Relaxed point defects in LaY3O6 (Ia-3)

Each is one defect in a periodic cell, named by the atoms that it adds and removes. Nearby atoms may have rearranged, and its site needn't be the most stable one. Unless it was free, the lattice is the bulk crystal's, which may come from another functional.

One interstitial Ag atom (AgLa8O48Y24, charge +3, atomic moments summing to 1.8 μB), loosely relaxed in r2SCAN:
81
Lattice="0 0 -10.8015 0 10.8015 0 10.8015 0 0" pbc="T T T"
Y 2.708 3.027 -10.799
La 0.03 5.388 -10.789
O 3.829 1.442 -9.667
O 6.964 3.981 -9.699
O 1.607 6.829 -9.641
O 9.141 9.388 -9.573
O 9.66 1.606 -9.371
O 1.145 3.826 -9.368
O 6.626 7.082 -9.37
O 4.242 9.224 -9.395
O 6.804 1.176 -9.206
O 3.991 4.304 -9.228
O 1.435 9.717 -9.234
O 9.386 6.625 -9.122
Y 5.357 2.714 -8.412
Y 0.234 8.106 -8.39
Y 3.012 0.051 -8.102
Y 8.405 0.234 -8.094
Y 7.812 5.181 -8.087
Y 2.402 5.362 -8.078
Ag 8.108 8.108 -8.092
Y 0.057 2.7 -7.77
Y 5.181 8.112 -7.792
O 6.831 9.591 -7.059
O 1.423 1.112 -6.954
O 9.413 4.24 -6.976
O 3.979 6.5 -6.948
O 4.271 1.587 -6.814
O 6.558 3.807 -6.811
O 1.174 6.993 -6.787
O 9.589 9.134 -6.813
O 7.074 6.829 -6.61
O 9.251 1.433 -6.481
O 1.583 3.973 -6.512
O 3.808 9.388 -6.537
La 0.027 0.004 -5.37
La 5.387 0.027 -5.392
Y 2.708 2.389 -5.384
La 0.018 5.399 -5.379
La 5.409 5.385 -5.373
Y 8.121 3.011 -5.344
Y 2.711 7.786 -5.342
Y 8.108 8.405 -5.165
O 6.972 1.421 -4.286
O 3.849 3.994 -4.276
O 1.588 9.384 -4.251
O 9.221 6.805 -4.22
O 1.12 1.563 -3.975
O 9.69 3.83 -3.957
O 4.302 6.972 -3.976
O 6.499 9.251 -3.963
O 3.992 1.123 -3.833
O 6.833 4.271 -3.811
O 1.441 6.531 -3.812
O 9.387 9.659 -3.794
Y 5.403 2.707 -3.011
Y 0.051 8.096 -2.993
Y 2.389 0.014 -2.689
Y 7.788 0.058 -2.696
Y 3.026 5.403 -2.691
Y 8.43 5.357 -2.684
Y 0.013 2.707 -2.37
Y 5.363 8.12 -2.387
O 9.385 1.145 -1.57
O 6.831 6.558 -1.588
O 3.975 9.687 -1.569
O 1.423 4.293 -1.549
O 6.529 1.585 -1.423
O 4.295 3.851 -1.407
O 9.718 6.963 -1.417
O 1.113 9.244 -1.404
O 6.994 9.412 -1.159
O 1.566 1.422 -1.104
O 9.245 3.994 -1.093
O 3.827 6.833 -1.127
Y 8.109 7.812 -0.216
La 0.007 0.03 -0.007
La 5.396 0.019 -0.001
Y 8.096 2.404 -0.036
La 5.387 5.409 -0.012
Y 2.703 8.431 -0.038

One interstitial Ag atom (AgLa8O48Y24, charge -1), relaxed in r2SCAN:
81
Lattice="0 0 -10.8015 0 10.8015 0 10.8015 0 0" pbc="T T T"
La 5.339 5.424 -10.778
La 5.437 10.763 -10.764
O 6.873 3.874 -9.791
O 3.832 1.412 -9.681
O 1.63 6.86 -9.684
O 9.279 9.288 -9.733
O 9.174 6.092 -9.644
O 9.689 1.58 -9.416
O 1.135 3.816 -9.417
O 4.299 9.229 -9.356
O 6.479 6.918 -9.283
O 1.521 9.783 -9.33
O 6.847 1.101 -9.233
O 3.962 4.246 -9.217
Y 5.379 2.656 -8.461
Y 0.252 8.22 -8.414
Y 7.807 5.129 -8.237
Y 3.021 0.038 -8.084
Y 8.504 0.017 -8.099
Y 2.38 5.396 -8.113
Y 0.032 2.693 -7.813
Y 5.384 8.099 -7.696
Ag 8.62 7.57 -7.561
O 1.452 1.181 -6.955
O 9.364 4.164 -7.034
O 3.941 6.518 -7.015
O 10.125 9.653 -7.049
O 6.524 3.779 -6.867
O 6.913 9.734 -6.923
O 4.265 1.616 -6.821
O 1.23 7.031 -6.845
O 9.191 1.456 -6.519
O 1.538 4.032 -6.536
O 3.822 9.415 -6.511
O 6.527 7.063 -6.053
La 10.637 5.563 -5.565
La 5.422 0.059 -5.419
Y 2.672 2.433 -5.408
Y 8.089 3.018 -5.398
La 5.295 5.325 -5.439
Y 2.703 7.81 -5.373
La 10.764 0.1 -5.329
Y 7.971 8.41 -5.131
O 1.581 9.413 -4.266
O 6.986 1.438 -4.247
O 3.769 3.963 -4.215
O 9.171 6.844 -4.166
O 1.183 1.632 -3.965
O 9.667 3.862 -4.034
O 4.213 6.957 -3.95
O 1.364 6.532 -3.864
O 6.414 9.337 -3.869
O 3.998 1.144 -3.825
O 6.786 4.265 -3.821
O 9.342 9.683 -3.77
Y 5.385 2.713 -2.986
Y 0.003 8.109 -3.018
Y 2.413 0.016 -2.713
Y 7.742 0.022 -2.654
Y 2.969 5.407 -2.731
Y 8.388 5.372 -2.698
Y 10.795 2.731 -2.434
Y 5.357 8.084 -2.377
O 9.38 1.141 -1.617
O 1.44 4.215 -1.633
O 6.785 6.511 -1.578
O 3.986 9.684 -1.568
O 9.683 7.007 -1.457
O 6.52 1.568 -1.412
O 4.26 3.826 -1.401
O 1.149 9.216 -1.437
O 9.246 3.955 -1.183
O 1.575 1.401 -1.144
O 3.782 6.824 -1.138
O 6.971 9.355 -1.097
La 0.077 5.437 -0.105
La 10.781 10.783 -0.06
Y 8.12 2.377 -0.044
Y 2.689 2.985 -0.017
Y 8.106 7.697 -0.018
Y 2.741 8.462 -0.021

One interstitial Ag atom (AgLa8O48Y24, charge -3), loosely relaxed in r2SCAN:
81
Lattice="0 0 -10.8015 0 10.8015 0 10.8015 0 0" pbc="T T T"
La 5.331 5.384 -10.794
La 10.782 5.396 -10.775
Y 2.614 2.911 -10.701
O 9.063 9.381 -9.758
O 3.941 1.424 -9.707
O 6.931 4.018 -9.684
O 1.633 6.731 -9.746
O 1.621 9.452 -9.463
O 9.462 1.888 -9.437
O 6.497 6.952 -9.384
O 4.359 9.207 -9.389
O 1.112 3.89 -9.334
O 6.796 1.117 -9.225
O 3.961 4.245 -9.199
O 9.345 6.513 -9.238
Y 5.425 2.692 -8.43
Y 0.003 8.143 -8.375
Ag 0.519 0.039 -8.146
Y 3.13 0.014 -8.115
Y 8.442 0.003 -8.102
Y 2.378 5.403 -8.1
Y 7.774 5.402 -8.101
Y 0.014 2.673 -7.83
Y 5.423 8.114 -7.776
O 9.346 4.301 -6.962
O 3.97 6.555 -6.999
O 6.795 9.681 -6.972
O 1.125 6.946 -6.864
O 4.358 1.597 -6.819
O 6.504 3.845 -6.82
O 1.623 1.303 -6.705
O 9.48 8.921 -6.746
O 1.623 4.065 -6.459
O 6.93 6.784 -6.519
O 3.912 9.378 -6.503
O 9.078 1.428 -6.434
Y 2.646 7.86 -5.475
La 5.437 0.032 -5.404
La 10.736 0.002 -5.385
Y 8.078 3.048 -5.393
La 5.339 5.402 -5.411
La 10.778 5.42 -5.433
Y 8.038 8.352 -5.354
Y 2.722 2.421 -5.327
O 1.549 9.395 -4.262
O 6.961 1.458 -4.231
O 3.843 4.022 -4.195
O 9.19 6.784 -4.24
O 9.664 3.836 -3.986
O 4.235 7.011 -4.028
O 6.472 9.255 -3.964
O 1.144 1.613 -3.931
O 3.991 1.146 -3.797
O 6.782 4.298 -3.804
O 1.396 6.53 -3.828
O 9.33 9.614 -3.778
Y 5.379 2.71 -2.98
Y 10.784 8.103 -3.006
Y 2.374 -0.001 -2.71
Y 7.777 -0.001 -2.704
Y 2.967 5.393 -2.696
Y 8.392 5.403 -2.7
Y 10.786 2.703 -2.399
Y 5.383 8.088 -2.419
O 9.326 1.2 -1.635
O 1.395 4.262 -1.567
O 6.78 6.5 -1.59
O 3.994 9.659 -1.613
O 1.16 9.188 -1.48
O 6.477 1.547 -1.442
O 4.225 3.777 -1.369
O 9.66 6.974 -1.419
O 1.547 1.397 -1.172
O 9.191 4.026 -1.158
O 3.843 6.777 -1.205
O 6.967 9.339 -1.182
Y 8.044 2.455 -0.051
Y 2.725 8.38 -0.076
Y 8.075 7.758 -0.004
La 5.447 10.766 -0.005
La 10.733 10.792 -0.048

One interstitial Ag atom (AgLa8O48Y24, charge -2, atomic moments summing to 0.5 μB), loosely relaxed in r2SCAN:
81
Lattice="0 0 -10.8015 0 10.8015 0 10.8015 0 0" pbc="T T T"
La 5.322 5.4 -10.795
Y 8.049 7.754 -10.717
La 5.532 10.671 -10.672
O 6.878 3.873 -9.806
O 9.442 9.265 -9.814
O 3.846 1.389 -9.677
O 1.639 6.841 -9.706
O 9.209 6.15 -9.589
O 9.682 1.562 -9.421
O 1.121 3.803 -9.427
O 4.243 9.196 -9.345
O 1.527 9.779 -9.334
O 6.858 1.166 -9.204
O 3.947 4.225 -9.225
O 6.419 6.738 -9.247
Y 5.372 2.655 -8.457
Y 0.242 8.203 -8.465
Y 7.795 5.121 -8.251
Y 8.453 10.716 -8.154
Y 3.018 0.027 -8.088
Y 2.393 5.402 -8.117
Y 0.009 2.675 -7.819
Y 5.489 8.152 -7.745
Ag 8.619 7.568 -7.528
O 10.134 9.642 -7.085
O 1.448 1.182 -6.962
O 9.364 4.158 -7.03
O 3.957 6.53 -7.034
O 6.521 3.785 -6.865
O 1.23 7.02 -6.862
O 4.25 1.631 -6.816
O 6.949 9.813 -6.742
O 9.18 1.44 -6.532
O 1.532 4.035 -6.546
O 3.842 9.419 -6.522
O 6.525 7.088 -6.04
La 10.628 5.574 -5.567
La 5.297 5.347 -5.453
La 5.399 0.075 -5.392
La 10.753 0.086 -5.36
Y 2.658 2.443 -5.411
Y 8.089 3.006 -5.408
Y 2.714 7.813 -5.408
Y 7.954 8.441 -5.104
O 1.591 9.415 -4.281
O 6.976 1.459 -4.232
O 3.765 3.977 -4.231
O 9.171 6.852 -4.155
O 1.163 1.63 -3.982
O 9.655 3.868 -4.037
O 4.206 6.964 -3.959
O 1.359 6.54 -3.869
O 6.393 9.352 -3.853
O 3.977 1.172 -3.808
O 6.776 4.281 -3.812
O 9.349 9.695 -3.765
Y 5.387 2.71 -2.975
Y 10.793 8.11 -3.006
Y 2.424 0.008 -2.712
Y 7.742 0.037 -2.653
Y 2.956 5.411 -2.745
Y 8.38 5.398 -2.684
Y 10.788 2.738 -2.449
Y 5.358 8.087 -2.376
O 9.387 1.157 -1.625
O 1.427 4.224 -1.638
O 6.778 6.518 -1.557
O 4.004 9.682 -1.553
O 1.165 9.222 -1.454
O 6.52 1.556 -1.395
O 4.234 3.81 -1.416
O 9.666 7.019 -1.437
O 1.593 1.416 -1.175
O 9.235 3.963 -1.178
O 3.77 6.817 -1.157
O 7.002 9.345 -1.16
La 0.012 0.004 -0.067
La 0.054 5.44 -0.108
Y 8.116 2.37 -0.038
Y 2.693 2.968 -0.012
Y 2.744 8.458 -0.03

One interstitial Ag atom (AgLa8O48Y24, atomic moments summing to 0.7 μB), loosely relaxed in r2SCAN:
81
Lattice="0 0 -10.8015 0 10.8015 0 10.8015 0 0" pbc="T T T"
La 5.422 10.778 -10.779
O 3.827 1.413 -9.676
O 6.948 3.947 -9.712
O 1.624 6.829 -9.679
O 9.217 9.375 -9.694
O 9.675 1.595 -9.393
O 1.145 3.809 -9.398
O 9.372 6.416 -9.42
O 6.51 6.983 -9.372
O 4.264 9.224 -9.377
O 1.453 9.711 -9.252
O 6.826 1.136 -9.227
O 3.984 4.265 -9.222
Y 5.377 2.676 -8.434
Y 0.169 8.099 -8.448
Y 3.01 0.021 -8.096
Y 8.447 0.081 -8.091
Y 7.756 5.229 -8.099
Y 2.394 5.378 -8.103
Y 0.022 2.702 -7.796
Ag 8.388 7.814 -7.814
Y 5.32 8.091 -7.754
O 1.426 1.143 -6.972
O 9.354 4.201 -7.013
O 3.947 6.513 -6.977
O 6.828 9.694 -6.986
O 4.259 1.593 -6.821
O 6.521 3.778 -6.83
O 1.197 7.016 -6.848
O 9.785 9.423 -6.833
O 9.226 1.454 -6.513
O 1.546 4.008 -6.53
O 3.807 9.393 -6.526
O 6.78 6.833 -6.412
La 10.686 5.515 -5.516
La 0.003 0.046 -5.366
La 5.402 0.017 -5.411
Y 2.683 2.416 -5.4
Y 8.097 3.005 -5.379
La 5.351 5.365 -5.396
Y 2.696 7.795 -5.379
Y 8.102 8.447 -5.232
O 6.979 1.416 -4.264
O 1.591 9.398 -4.255
O 3.791 3.967 -4.241
O 9.188 6.848 -4.202
O 1.156 1.609 -3.968
O 9.672 3.854 -4.01
O 4.255 6.974 -3.974
O 1.391 6.528 -3.855
O 6.491 9.252 -3.947
O 3.986 1.13 -3.827
O 6.804 4.253 -3.809
O 9.373 9.681 -3.778
Y 5.387 2.697 -2.998
Y 0.022 8.103 -3.007
Y 2.401 0.015 -2.697
Y 7.768 0.022 -2.678
Y 2.985 5.4 -2.717
Y 8.406 5.379 -2.704
Y -0.001 2.718 -2.415
Y 5.379 8.097 -2.39
O 9.379 1.143 -1.593
O 1.435 4.242 -1.607
O 6.809 6.525 -1.593
O 3.987 9.68 -1.574
O 9.689 6.976 -1.453
O 6.524 1.573 -1.412
O 4.271 3.826 -1.413
O 1.134 9.224 -1.416
O 1.573 1.413 -1.129
O 9.229 3.976 -1.145
O 3.806 6.824 -1.143
O 6.977 9.375 -1.137
Y 8.113 7.753 -0.079
La 10.791 0.001 -0.016
Y 8.106 2.391 -0.022
Y 2.702 2.998 -0.013
La 0.035 5.396 -0.047
La 5.381 5.412 0
Y 2.721 8.436 -0.023

One interstitial Ag atom (AgLa16O96Y48, charge +1), relaxed in r2SCAN:
161
Lattice="-10.8015 -10.8015 0 -10.8015 0 -10.8015 0 -10.8015 -10.8015" pbc="T T T"
O -12.371 -12.192 -20.507
O -15.105 -14.634 -20.211
O -17.619 -17.324 -20.024
Y -13.831 -16.354 -18.902
Ag -13.494 -13.51 -18.894
Y -13.174 -10.653 -18.904
Y -16.351 -13.5 -18.576
Y -10.781 -8.08 -18.583
O -17.651 -15.088 -17.765
O -14.812 -11.898 -17.772
O -9.385 -9.679 -17.782
O -17.335 -20.023 -17.619
O -15.074 -17.811 -17.623
O -11.897 -12.369 -17.592
O -20.019 -17.626 -17.328
O -14.635 -14.812 -17.297
O -12.365 -9.352 -17.316
Y -13.499 -18.611 -16.185
La -16.214 -16.22 -16.188
La -10.808 -16.195 -16.209
Y -18.924 -13.822 -16.182
La -10.788 -10.79 -16.184
Y -8.098 -8.415 -16.195
Y -13.501 -13.174 -16.05
O -14.622 -20.19 -15.07
O -17.785 -17.626 -15.069
O -9.216 -12.217 -15.066
O -14.623 -9.384 -15.08
O -12.382 -14.78 -15.049
O -11.927 -17.776 -14.792
O -17.325 -14.623 -14.786
O -15.09 -12.363 -14.753
O -9.668 -9.219 -14.778
O -11.927 -6.985 -14.779
O -14.786 -17.339 -14.618
O -20.179 -15.077 -14.618
O -9.39 -15.076 -14.629
O -12.221 -11.93 -14.593
O -6.816 -9.678 -14.621
Y -16.206 -18.911 -13.807
Y -10.784 -13.505 -13.793
Y -18.588 -16.209 -13.499
Y -13.194 -16.208 -13.492
Y -13.823 -10.78 -13.48
Y -8.405 -10.798 -13.493
Y -3.008 -10.796 -13.512
Y -13.182 -5.421 -13.523
Y -10.798 -18.894 -13.198
Y -16.212 -13.503 -13.177
Y -5.417 -13.499 -13.21
Y -10.795 -8.104 -13.187
O -12.218 -20.466 -12.387
O -9.387 -17.325 -12.383
O -14.785 -15.071 -12.386
O -17.626 -11.926 -12.386
O -6.812 -11.927 -12.376
O -12.218 -9.668 -12.382
O -9.378 -6.534 -12.384
O -11.915 -3.838 -12.251
O -11.926 -14.621 -12.212
O -20.481 -12.38 -12.219
O -9.669 -12.382 -12.215
O -15.077 -9.217 -12.225
O -4.275 -9.227 -12.213
O -6.524 -6.982 -12.217
O -3.82 -12.222 -11.954
O -12.382 -17.615 -11.935
O -17.782 -14.786 -11.935
O -6.986 -14.786 -11.938
O -14.624 -12.214 -11.921
O -9.22 -9.386 -11.925
O -12.381 -6.817 -11.924
Y -13.503 -3.027 -10.949
Y -8.105 -18.588 -10.809
La -16.198 -16.199 -10.8
La -10.804 -16.199 -10.799
Y -13.5 -13.809 -10.798
Y -18.881 -13.181 -10.823
Y -8.111 -13.194 -10.807
La -16.203 -10.8 -10.803
La -10.804 -10.803 -10.798
La -5.394 -10.807 -10.796
Y -13.5 -8.426 -10.812
Y -2.703 -8.392 -10.819
Y -8.093 -7.797 -10.806
La -10.783 -5.415 -10.813
O -9.219 -14.785 -9.671
O -12.384 -12.217 -9.672
O -17.787 -9.378 -9.677
O -6.975 -9.39 -9.676
O -14.641 -6.85 -9.689
O -3.819 -6.811 -9.678
O -9.193 -3.98 -9.673
O -9.669 -17.783 -9.386
O -15.072 -14.62 -9.386
O -17.322 -12.38 -9.39
O -6.553 -12.382 -9.381
O -11.933 -9.218 -9.385
O -1.128 -9.193 -9.382
O -9.665 -6.986 -9.386
O -12.217 -15.072 -9.22
O -9.391 -11.926 -9.221
O -14.79 -9.682 -9.223
O -3.979 -9.649 -9.221
O -6.814 -6.533 -9.221
O -12.192 -4.303 -9.236
O -9.352 -1.113 -9.24
Y -10.805 -13.5 -8.409
Y -16.224 -8.123 -8.422
Y -5.406 -8.091 -8.409
Y -10.649 -2.701 -8.43
Y -8.426 -16.211 -8.103
Y -18.578 -10.792 -8.099
Y -13.194 -10.805 -8.1
Y -7.81 -10.785 -8.104
Y -8.392 -5.418 -8.098
Y -3.008 -5.397 -8.103
Y -10.796 -8.111 -7.794
Y -5.397 -2.701 -7.794
O -14.787 -11.931 -6.983
O -9.388 -9.668 -6.982
O -12.223 -6.553 -6.983
O -1.413 -6.52 -6.98
O -6.811 -4.276 -6.982
O -9.682 -14.623 -6.813
O -11.932 -12.383 -6.817
O -6.537 -9.215 -6.818
O -4.27 -6.983 -6.819
O -9.649 -3.819 -6.823
O -7.009 -12.221 -6.53
O -12.383 -9.39 -6.525
O -9.228 -6.812 -6.527
O -3.819 -3.985 -6.531
O -6.984 -1.417 -6.532
Y -13.503 -13.194 -5.405
La -10.805 -10.804 -5.404
La -5.418 -10.787 -5.391
Y -8.109 -8.405 -5.397
Y -2.703 -7.776 -5.392
La -5.398 -5.398 -5.405
La 0.001 -5.402 -5.4
Y -8.091 -3.008 -5.396
La -5.399 -0.004 -5.403
O -9.221 -12.217 -4.268
O -6.982 -6.815 -4.278
O -1.579 -3.988 -4.281
O -9.679 -9.22 -3.987
O -6.534 -3.82 -3.988
O -4.277 -1.581 -3.99
O -12.219 -11.932 -3.818
O -6.825 -9.668 -3.819
O -3.985 -6.533 -3.821
Y -10.792 -13.499 -3.026
Y -5.408 -8.098 -3.016
Y -8.416 -10.794 -2.704
Y -7.797 -5.404 -2.709
O -3.981 -4.272 -1.608
O -6.534 -6.982 -1.424
O -9.22 -9.377 -1.134
La -10.791 -10.783 -0.015
La -5.416 -5.411 -0.018

One interstitial Ag atom (AgLa16O96Y48, charge +2, atomic moments summing to 0.9 μB), relaxed in r2SCAN:
161
Lattice="-10.8015 -10.8015 0 -10.8015 0 -10.8015 0 -10.8015 -10.8015" pbc="T T T"
O -12.458 -12.237 -20.389
O -15.134 -14.645 -20.253
O -17.624 -17.331 -20.035
Y -13.838 -16.403 -18.919
Ag -13.502 -13.502 -18.902
Y -13.165 -10.602 -18.886
Y -16.392 -13.524 -18.635
Y -10.77 -8.074 -18.577
O -14.755 -11.999 -17.855
O -17.632 -15.104 -17.764
O -9.38 -9.673 -17.77
O -17.335 -20.021 -17.622
O -15.079 -17.792 -17.622
O -11.869 -12.359 -17.553
O -14.545 -14.767 -17.416
O -20.02 -17.621 -17.33
O -12.356 -9.338 -17.301
Y -13.494 -18.614 -16.186
La -16.184 -16.191 -16.176
Y -18.922 -13.822 -16.183
La -10.773 -10.766 -16.159
Y -8.087 -8.399 -16.199
Y -13.439 -13.162 -16.019
O -14.623 -20.181 -15.071
O -17.751 -17.591 -15.096
O -12.383 -14.792 -15.051
O -9.205 -12.208 -15.056
O -14.624 -9.402 -15.104
O -11.926 -17.789 -14.79
O -17.314 -14.616 -14.79
O -15.077 -12.373 -14.777
O -9.653 -9.188 -14.767
O -11.928 -6.975 -14.77
O -14.776 -17.325 -14.629
O -20.177 -15.074 -14.623
O -9.389 -15.083 -14.625
O -12.208 -11.933 -14.574
O -6.811 -9.655 -14.618
Y -16.2 -18.895 -13.81
Y -10.766 -13.508 -13.784
Y -18.585 -16.194 -13.5
Y -13.189 -16.21 -13.481
Y -13.823 -10.776 -13.479
Y -8.399 -10.778 -13.489
Y -3.014 -10.794 -13.522
Y -13.181 -5.426 -13.525
Y -10.804 -18.91 -13.194
Y -16.205 -13.5 -13.177
Y -5.436 -13.496 -13.22
Y -10.793 -8.084 -13.174
O -12.228 -20.48 -12.374
O -9.391 -17.349 -12.385
O -14.785 -15.073 -12.389
O -17.629 -11.93 -12.381
O -6.813 -11.921 -12.379
O -12.218 -9.656 -12.391
O -9.394 -6.488 -12.353
O -11.92 -14.625 -12.212
O -20.491 -12.389 -12.213
O -9.666 -12.372 -12.216
O -15.076 -9.228 -12.233
O -4.277 -9.215 -12.213
O -6.539 -6.973 -12.227
O -11.927 -3.829 -12.227
O -3.819 -12.212 -11.953
O -12.381 -17.624 -11.932
O -17.785 -14.779 -11.936
O -6.998 -14.796 -11.948
O -14.624 -12.216 -11.932
O -9.223 -9.366 -11.922
O -12.379 -6.8 -11.9
Y -13.564 -3.04 -10.984
Y -8.116 -18.605 -10.805
La -16.199 -16.194 -10.798
La -10.801 -16.202 -10.797
Y -13.498 -13.809 -10.798
Y -18.883 -13.183 -10.821
Y -8.12 -13.198 -10.818
La -16.201 -10.809 -10.797
La -10.806 -10.802 -10.801
La -5.404 -10.79 -10.803
Y -13.499 -8.436 -10.815
Y -2.708 -8.389 -10.817
Y -8.1 -7.78 -10.799
La -10.795 -5.398 -10.789
O -9.214 -14.787 -9.671
O -12.384 -12.216 -9.674
O -17.785 -9.384 -9.674
O -6.98 -9.379 -9.678
O -14.648 -6.865 -9.703
O -3.823 -6.81 -9.678
O -9.213 -3.97 -9.652
O -9.669 -17.785 -9.381
O -15.073 -14.617 -9.389
O -17.335 -12.383 -9.387
O -6.564 -12.374 -9.401
O -11.933 -9.219 -9.385
O -1.124 -9.212 -9.382
O -9.679 -6.967 -9.381
O -12.215 -15.073 -9.223
O -9.394 -11.926 -9.225
O -14.791 -9.684 -9.223
O -3.983 -9.647 -9.203
O -6.819 -6.527 -9.221
O -9.372 -1.098 -9.24
O -12.249 -4.204 -9.148
Y -10.805 -13.501 -8.409
Y -16.234 -8.129 -8.427
Y -5.409 -8.081 -8.408
Y -10.612 -2.678 -8.369
Y -8.423 -16.215 -8.107
Y -18.581 -10.789 -8.095
Y -13.196 -10.81 -8.099
Y -7.812 -10.783 -8.116
Y -8.39 -5.419 -8.087
Y -3.007 -5.393 -8.103
Y -10.794 -8.122 -7.795
Y -5.398 -2.703 -7.793
O -14.789 -11.931 -6.979
O -9.383 -9.676 -6.981
O -12.22 -6.556 -6.999
O -1.411 -6.519 -6.979
O -6.808 -4.277 -6.976
O -9.669 -14.621 -6.815
O -11.931 -12.387 -6.813
O -6.523 -9.235 -6.821
O -4.269 -6.984 -6.817
O -9.638 -3.828 -6.802
O -6.989 -12.232 -6.55
O -12.38 -9.393 -6.524
O -9.222 -6.824 -6.525
O -3.818 -3.987 -6.529
O -6.988 -1.416 -6.532
La -10.803 -16.195 -5.405
Y -13.507 -13.196 -5.405
La -10.805 -10.81 -5.404
La -5.407 -10.804 -5.413
Y -8.102 -8.422 -5.403
Y -2.704 -7.767 -5.387
La -10.799 -5.412 -5.399
La -5.396 -5.4 -5.402
Y -8.083 -3.004 -5.385
La -5.402 -0.001 -5.405
O -9.219 -12.226 -4.266
O -6.979 -6.837 -4.28
O -1.578 -3.987 -4.271
O -9.663 -9.23 -3.975
O -6.536 -3.831 -3.986
O -4.282 -1.578 -3.99
O -12.219 -11.931 -3.812
O -6.808 -9.715 -3.849
O -3.984 -6.546 -3.812
Y -10.799 -13.505 -3.025
Y -5.409 -8.118 -3.029
Y -8.419 -10.81 -2.702
Y -7.803 -5.424 -2.713
O -3.994 -4.27 -1.628
O -6.549 -7.014 -1.435
O -9.253 -9.413 -1.106
La -5.43 -5.436 -0.043
La -0.019 -0.011 -0.026

One interstitial C atom (CLa8O48Y24, charge +2), loosely relaxed in r2SCAN:
81
Lattice="0 0 -10.8015 0 10.8015 0 10.8015 0 0" pbc="T T T"
O 3.872 1.425 -9.699
O 6.95 3.986 -9.671
O 9.248 9.338 -9.671
O 1.54 6.957 -9.629
O 9.635 1.692 -9.499
O 1.115 3.874 -9.402
O 6.507 6.986 -9.389
O 4.203 9.213 -9.395
O 6.83 1.117 -9.214
O 3.961 4.276 -9.228
O 9.354 6.473 -9.224
O 1.264 9.952 -8.794
Y 5.419 2.723 -8.433
Y 10.667 7.983 -8.337
C 0.52 0.002 -8.098
Y 3.335 0.001 -8.103
Y 8.501 -0.001 -8.102
Y 2.371 5.402 -8.102
Y 7.74 5.402 -8.1
Y 10.669 2.823 -7.868
Y 5.419 8.077 -7.774
O 1.269 0.859 -7.414
O 9.353 4.329 -6.981
O 3.96 6.528 -6.974
O 6.828 9.681 -6.99
O 4.203 1.588 -6.81
O 6.506 3.815 -6.818
O 1.113 6.931 -6.802
O 9.632 9.107 -6.702
O 1.541 3.848 -6.575
O 9.249 1.466 -6.534
O 6.947 6.814 -6.531
O 3.873 9.378 -6.505
La 5.451 0.011 -5.382
Y 8.083 3.037 -5.392
La 0.02 5.364 -5.364
La 5.389 5.406 -5.401
Y 2.691 7.793 -5.397
Y 8.061 8.356 -5.37
La 10.658 0 -5.265
Y 2.758 2.447 -5.303
O 7.001 1.426 -4.273
O 3.805 3.991 -4.26
O 9.235 6.797 -4.262
O 1.543 9.411 -4.284
O 1.134 1.589 -4.032
O 9.663 3.809 -3.98
O 4.264 6.984 -3.988
O 6.515 9.233 -3.973
O 3.997 1.151 -3.806
O 6.807 4.278 -3.819
O 1.426 6.532 -3.81
O 9.365 9.659 -3.763
Y 5.417 2.712 -2.991
Y 10.798 8.07 -3.007
Y 2.406 0.002 -2.705
Y 7.75 0.001 -2.701
Y 3.014 5.402 -2.701
Y 8.4 5.401 -2.7
Y 10.797 2.729 -2.394
Y 5.415 8.091 -2.412
O 9.363 1.146 -1.64
O 1.428 4.267 -1.595
O 6.805 6.523 -1.582
O 3.996 9.656 -1.599
O 6.514 1.569 -1.429
O 4.262 3.817 -1.416
O 9.664 6.991 -1.421
O 1.135 9.216 -1.374
O 1.546 1.39 -1.123
O 9.236 4.006 -1.138
O 3.806 6.813 -1.141
O 7 9.375 -1.13
La 10.656 0.001 -0.141
Y 2.756 8.358 -0.1
Y 8.061 2.443 -0.032
Y 2.691 3.009 -0.005
La 0.024 5.438 -0.041
La 5.389 5.391 -0.002
Y 8.086 7.767 -0.012
La 5.45 10.793 -0.02

One interstitial C atom (CLa8O48Y24, charge +4), loosely relaxed in r2SCAN:
81
Lattice="0 0 -10.8015 0 10.8015 0 10.8015 0 0" pbc="T T T"
Y 8.066 2.342 -10.798
Y 2.752 3.011 -10.772
Y 8.094 7.798 -10.762
La 10.8 10.72 -10.797
La 5.446 10.769 -10.782
La 10.78 5.393 -10.72
O 3.842 1.406 -9.691
O 6.99 3.954 -9.704
O 1.617 6.824 -9.726
O 9.233 9.364 -9.633
O 9.701 1.567 -9.403
O 6.524 6.947 -9.391
O 4.295 9.195 -9.378
O 4.012 4.268 -9.263
O 6.861 1.105 -9.223
O 9.403 6.505 -9.152
O 1.433 9.681 -9.21
O 1.203 3.888 -9.139
Y 5.432 2.681 -8.462
Y 0.023 8.109 -8.48
Y 2.515 5.547 -8.251
Y 7.75 5.38 -8.136
Y 3.048 10.778 -8.125
Y 8.392 10.762 -8.105
Y 10.721 2.616 -7.821
Y 5.431 8.079 -7.795
O 9.346 4.21 -6.971
O 4.051 6.491 -6.953
O 6.843 9.648 -6.961
O 1.49 1.21 -6.935
O 4.382 1.53 -6.853
O 1.23 6.944 -6.917
O 6.489 3.798 -6.828
O 9.74 9.075 -6.781
O 9.26 1.336 -6.512
O 7.062 6.802 -6.522
O 3.811 9.354 -6.538
La 10.506 5.827 -5.673
O 1.018 3.67 -5.633
Y 2.971 2.305 -5.452
Y 7.986 2.919 -5.512
La 0.055 10.631 -5.51
Y 2.749 7.752 -5.396
Y 8.061 8.44 -5.374
La 5.393 10.7 -5.383
La 5.501 5.443 -5.343
C 0.366 3.085 -4.693
O 3.867 3.979 -4.355
O 6.939 1.373 -4.295
O 0.844 2 -4.165
O 10.075 3.579 -4.199
O 9.136 6.835 -4.182
O 1.623 9.398 -4.242
O 4.254 6.955 -3.962
O 6.534 9.196 -3.956
O 3.872 1.132 -3.854
O 1.306 6.475 -3.946
O 7.009 4.196 -3.836
O 9.445 9.687 -3.839
Y 5.441 2.685 -3.015
Y 0.016 8.085 -2.961
Y 2.96 5.38 -2.734
Y 7.803 10.773 -2.701
Y 8.374 5.489 -2.596
Y 2.473 10.663 -2.609
Y 5.412 8.073 -2.38
Y 10.782 2.667 -2.064
O 6.829 6.53 -1.576
O 4.021 9.639 -1.572
O 9.374 1.091 -1.529
O 4.25 3.799 -1.467
O 1.41 4.254 -1.47
O 6.526 1.557 -1.438
O 1.179 9.188 -1.404
O 9.69 6.974 -1.348
O 1.574 1.393 -1.193
O 9.229 3.964 -1.17
O 3.81 6.779 -1.159
O 7.006 9.363 -1.125
La 5.409 5.369 -0.046
Y 2.756 8.388 -0.007
